Relaxed structures from a DFT study of H2O2 adsorbed on bare Ti(0001)

They can include metastable forms and reference structures, such as a clean host or a free molecule. Learned potentials proposed many of the starting structures, and made any amorphous part.

A slab (H2O2Ti64, net moment 3.8 μB), relaxed in r2SCAN+rVV10 with the first 32 atoms held:
68
Lattice="11.7103 0 0 -5.8552 10.1414 0 0 0 24" pbc="T T F"
Ti 0 1.69 5
Ti 2.928 1.69 5
Ti 5.855 1.69 5
Ti 8.783 1.69 5
Ti -1.464 4.226 5
Ti 1.464 4.226 5
Ti 4.391 4.226 5
Ti 7.319 4.226 5
Ti -2.928 6.761 5
Ti 0 6.761 5
Ti 2.928 6.761 5
Ti 5.855 6.761 5
Ti -4.391 9.296 5
Ti -1.464 9.296 5
Ti 1.464 9.296 5
Ti 4.391 9.296 5
Ti 1.464 0.845 7.313
Ti 4.391 0.845 7.313
Ti 7.319 0.845 7.313
Ti 10.246 0.845 7.313
Ti 0 3.381 7.313
Ti 2.928 3.381 7.313
Ti 5.855 3.381 7.313
Ti 8.783 3.381 7.313
Ti -1.464 5.916 7.313
Ti 1.464 5.916 7.313
Ti 4.391 5.916 7.313
Ti 7.319 5.916 7.313
Ti -2.928 8.451 7.313
Ti 0 8.451 7.313
Ti 2.928 8.451 7.313
Ti 5.855 8.451 7.313
Ti 5.864 1.669 9.747
Ti 4.384 4.228 9.748
Ti 0.009 6.756 9.718
Ti 4.385 9.283 9.728
Ti 0.036 1.686 9.782
Ti 2.933 1.69 9.823
Ti 8.77 1.714 9.758
Ti -1.445 4.204 9.776
Ti 1.459 4.214 9.776
Ti 7.353 4.238 9.786
Ti 5.879 6.724 9.758
Ti -2.931 6.778 9.776
Ti 2.959 6.777 9.762
Ti -4.366 9.319 9.782
Ti -1.473 9.285 9.777
Ti 1.501 9.306 9.763
Ti 10.225 0.821 11.901
Ti 5.854 3.371 11.929
Ti -1.444 5.918 11.937
Ti 1.474 5.953 11.905
Ti 0.042 8.43 11.904
Ti 5.832 8.431 11.901
Ti 1.458 0.834 12.046
Ti 4.438 0.825 11.976
Ti 7.326 0.848 11.966
Ti 0.01 3.362 12.009
Ti 2.939 3.423 11.98
Ti 8.807 3.379 11.989
Ti 4.405 5.91 11.963
Ti 7.338 5.925 11.991
Ti -2.932 8.455 12.011
Ti 2.948 8.456 11.977
O 2.992 0.021 13.24
O 1.517 2.572 13.241
H 1.5 2.654 14.201
H -2.801 10.114 14.2

A slab (H2O2Ti64, net moment 3.8 μB), relaxed in r2SCAN+rVV10 with the first 32 atoms held:
68
Lattice="11.7103 0 0 -5.8552 10.1414 0 0 0 24" pbc="T T F"
Ti 0 1.69 5
Ti 2.928 1.69 5
Ti 5.855 1.69 5
Ti 8.783 1.69 5
Ti -1.464 4.226 5
Ti 1.464 4.226 5
Ti 4.391 4.226 5
Ti 7.319 4.226 5
Ti -2.928 6.761 5
Ti 0 6.761 5
Ti 2.928 6.761 5
Ti 5.855 6.761 5
Ti -4.391 9.296 5
Ti -1.464 9.296 5
Ti 1.464 9.296 5
Ti 4.391 9.296 5
Ti 1.464 0.845 7.313
Ti 4.391 0.845 7.313
Ti 7.319 0.845 7.313
Ti 10.246 0.845 7.313
Ti 0 3.381 7.313
Ti 2.928 3.381 7.313
Ti 5.855 3.381 7.313
Ti 8.783 3.381 7.313
Ti -1.464 5.916 7.313
Ti 1.464 5.916 7.313
Ti 4.391 5.916 7.313
Ti 7.319 5.916 7.313
Ti -2.928 8.451 7.313
Ti 0 8.451 7.313
Ti 2.928 8.451 7.313
Ti 5.855 8.451 7.313
Ti 0.006 1.687 9.717
Ti 5.861 6.774 9.728
Ti -1.471 9.303 9.748
Ti 1.484 9.3 9.748
Ti 2.933 1.7 9.777
Ti 5.855 1.687 9.825
Ti 8.785 1.705 9.777
Ti -1.483 4.22 9.777
Ti 1.489 4.222 9.776
Ti 4.412 4.198 9.782
Ti 7.31 4.193 9.783
Ti 0.004 6.728 9.786
Ti -2.887 6.759 9.758
Ti 2.897 6.76 9.758
Ti -4.393 9.263 9.763
Ti 4.399 9.26 9.764
Ti 1.433 0.82 11.905
Ti 10.284 0.821 11.903
Ti 0.004 3.364 11.937
Ti 4.398 5.949 11.901
Ti 7.321 5.946 11.901
Ti 0.004 8.459 11.93
Ti 4.356 0.817 11.981
Ti 7.358 0.817 11.977
Ti 2.944 3.383 12.007
Ti 5.86 3.392 12.047
Ti 8.774 3.384 12.012
Ti -1.466 5.897 11.991
Ti 1.474 5.897 11.989
Ti -2.919 8.444 11.962
Ti 2.925 8.444 11.966
Ti 5.859 8.433 11.978
O 4.386 2.472 13.241
O 7.333 2.47 13.241
H 4.306 2.447 14.2
H 7.408 2.44 14.2

A slab (H2O2Ti64, net moment 11.3 μB), relaxed in rev-vdW-DF2 with the first 32 atoms held:
68
Lattice="11.6682 0 0 -5.8341 10.1049 0 0 0 23.9136" pbc="T T F"
Ti 0 1.684 4.982
Ti 2.917 1.684 4.982
Ti 5.834 1.684 4.982
Ti 8.751 1.684 4.982
Ti -1.459 4.211 4.982
Ti 1.459 4.211 4.982
Ti 4.375 4.211 4.982
Ti 7.293 4.211 4.982
Ti -2.917 6.737 4.982
Ti 0 6.737 4.982
Ti 2.917 6.737 4.982
Ti 5.834 6.737 4.982
Ti -4.375 9.262 4.982
Ti -1.459 9.262 4.982
Ti 1.459 9.262 4.982
Ti 4.375 9.262 4.982
Ti 1.459 0.842 7.287
Ti 4.375 0.842 7.287
Ti 7.293 0.842 7.287
Ti 10.209 0.842 7.287
Ti 0 3.369 7.287
Ti 2.918 3.369 7.287
Ti 5.834 3.369 7.287
Ti 8.751 3.369 7.287
Ti -1.459 5.895 7.287
Ti 1.459 5.895 7.287
Ti 4.375 5.895 7.287
Ti 7.293 5.895 7.287
Ti -2.917 8.421 7.287
Ti 0 8.421 7.287
Ti 2.918 8.421 7.287
Ti 5.834 8.421 7.287
Ti -0.008 1.715 9.641
Ti 2.911 1.705 9.71
Ti 8.742 1.709 9.71
Ti -1.489 4.233 9.662
Ti 1.462 4.232 9.661
Ti 4.377 4.192 9.7
Ti 7.266 4.193 9.699
Ti -2.882 6.746 9.659
Ti -0.013 6.706 9.677
Ti 2.858 6.744 9.662
Ti 5.822 6.775 9.656
Ti -4.412 9.237 9.674
Ti 4.365 9.234 9.674
Ti -1.489 9.273 9.652
Ti 1.457 9.268 9.654
Ti 5.826 1.702 9.766
Ti 1.41 0.804 11.799
Ti 10.267 0.803 11.796
Ti -0.001 3.373 11.806
Ti 4.372 5.937 11.786
Ti 7.295 5.935 11.782
Ti -2.923 8.428 11.829
Ti -0.005 8.422 11.8
Ti 2.914 8.417 11.84
Ti 4.349 0.786 11.876
Ti 7.332 0.785 11.874
Ti 2.895 3.4 11.882
Ti 5.834 3.407 11.948
Ti 8.768 3.399 11.884
Ti -1.465 5.885 11.856
Ti 1.457 5.884 11.858
Ti 5.825 8.424 11.89
O 4.328 2.468 13.112
O 7.335 2.465 13.113
H 4.239 2.44 14.083
H 7.42 2.436 14.084

A slab (H2O2Ti64, net moment 4 μB), relaxed in vdW-DF2 with the first 32 atoms held:
68
Lattice="11.8977 0 0 -5.9488 10.3037 0 0 0 24.384" pbc="T T F"
Ti 0 1.717 5.08
Ti 2.975 1.717 5.08
Ti 5.949 1.717 5.08
Ti 8.924 1.717 5.08
Ti -1.487 4.294 5.08
Ti 1.487 4.294 5.08
Ti 4.461 4.294 5.08
Ti 7.436 4.294 5.08
Ti -2.975 6.869 5.08
Ti 0 6.869 5.08
Ti 2.975 6.869 5.08
Ti 5.949 6.869 5.08
Ti -4.461 9.445 5.08
Ti -1.487 9.445 5.08
Ti 1.487 9.445 5.08
Ti 4.461 9.445 5.08
Ti 1.487 0.859 7.43
Ti 4.461 0.859 7.43
Ti 7.436 0.859 7.43
Ti 10.41 0.859 7.43
Ti 0 3.435 7.43
Ti 2.975 3.435 7.43
Ti 5.949 3.435 7.43
Ti 8.924 3.435 7.43
Ti -1.487 6.011 7.43
Ti 1.487 6.011 7.43
Ti 4.461 6.011 7.43
Ti 7.436 6.011 7.43
Ti -2.975 8.586 7.43
Ti 0 8.586 7.43
Ti 2.975 8.586 7.43
Ti 5.949 8.586 7.43
Ti -0.005 1.745 9.831
Ti -1.51 4.311 9.848
Ti 1.491 4.311 9.847
Ti -2.943 6.879 9.848
Ti 5.941 6.9 9.844
Ti 1.489 9.448 9.842
Ti -1.511 9.451 9.84
Ti 2.974 1.738 9.906
Ti 8.916 1.741 9.905
Ti 4.463 4.276 9.891
Ti 7.418 4.276 9.89
Ti -0.008 6.847 9.866
Ti 2.928 6.877 9.851
Ti -4.488 9.419 9.858
Ti 4.455 9.418 9.859
Ti 5.944 1.733 9.962
Ti 1.436 0.817 12.032
Ti 10.472 0.817 12.03
Ti 0.001 3.44 12.038
Ti 4.461 6.052 12.024
Ti 7.439 6.051 12.019
Ti -0.003 8.597 12.036
Ti 4.435 0.791 12.116
Ti 7.478 0.79 12.115
Ti 2.946 3.475 12.119
Ti 8.951 3.474 12.122
Ti -1.494 5.998 12.08
Ti 1.491 5.997 12.082
Ti -2.976 8.597 12.06
Ti 2.973 8.588 12.068
Ti 5.943 8.591 12.108
Ti 5.95 3.486 12.181
O 4.409 2.516 13.374
O 7.486 2.514 13.374
H 4.337 2.493 14.343
H 7.554 2.489 14.343

A slab (H2O2Ti64, net moment 6 μB), relaxed in RPBE with the first 32 atoms held:
68
Lattice="11.8731 0 0 -5.9366 10.2824 0 0 0 24.3336" pbc="T T F"
Ti 0 1.714 5.069
Ti 2.969 1.714 5.069
Ti 5.936 1.714 5.069
Ti 8.905 1.714 5.069
Ti -1.484 4.285 5.069
Ti 1.484 4.285 5.069
Ti 4.452 4.285 5.069
Ti 7.421 4.285 5.069
Ti -2.969 6.855 5.069
Ti 0 6.855 5.069
Ti 2.969 6.855 5.069
Ti 5.936 6.855 5.069
Ti -4.452 9.425 5.069
Ti -1.484 9.425 5.069
Ti 1.484 9.425 5.069
Ti 4.452 9.425 5.069
Ti 1.484 0.857 7.415
Ti 4.452 0.857 7.415
Ti 7.421 0.857 7.415
Ti 10.388 0.857 7.415
Ti 0 3.428 7.415
Ti 2.969 3.428 7.415
Ti 5.936 3.428 7.415
Ti 8.905 3.428 7.415
Ti -1.484 5.998 7.415
Ti 1.484 5.998 7.415
Ti 4.452 5.998 7.415
Ti 7.421 5.998 7.415
Ti -2.969 8.569 7.415
Ti 0 8.569 7.415
Ti 2.969 8.569 7.415
Ti 5.936 8.569 7.415
Ti 0.002 1.724 9.817
Ti 5.938 6.881 9.823
Ti -4.46 9.397 9.845
Ti -1.498 9.435 9.832
Ti 1.498 9.433 9.832
Ti 4.458 9.393 9.845
Ti 2.97 1.732 9.885
Ti 5.935 1.724 9.934
Ti 8.904 1.735 9.886
Ti -1.507 4.295 9.854
Ti 1.505 4.295 9.853
Ti 4.468 4.255 9.878
Ti 7.404 4.255 9.877
Ti 0.001 6.829 9.87
Ti -2.932 6.865 9.851
Ti 2.933 6.865 9.851
Ti 1.441 0.819 12.011
Ti 10.437 0.818 12.007
Ti 0.002 3.42 12.028
Ti 4.461 6.027 12.002
Ti 7.418 6.026 12.003
Ti 0.002 8.589 12.026
Ti 4.421 0.812 12.093
Ti 7.455 0.813 12.091
Ti 2.967 3.451 12.108
Ti 8.908 3.454 12.111
Ti -1.487 5.984 12.082
Ti 1.493 5.984 12.08
Ti -2.962 8.587 12.057
Ti 2.965 8.586 12.059
Ti 5.938 8.567 12.074
Ti 5.938 3.457 12.17
O 4.413 2.505 13.359
O 7.463 2.504 13.359
H 4.33 2.476 14.327
H 7.544 2.472 14.327
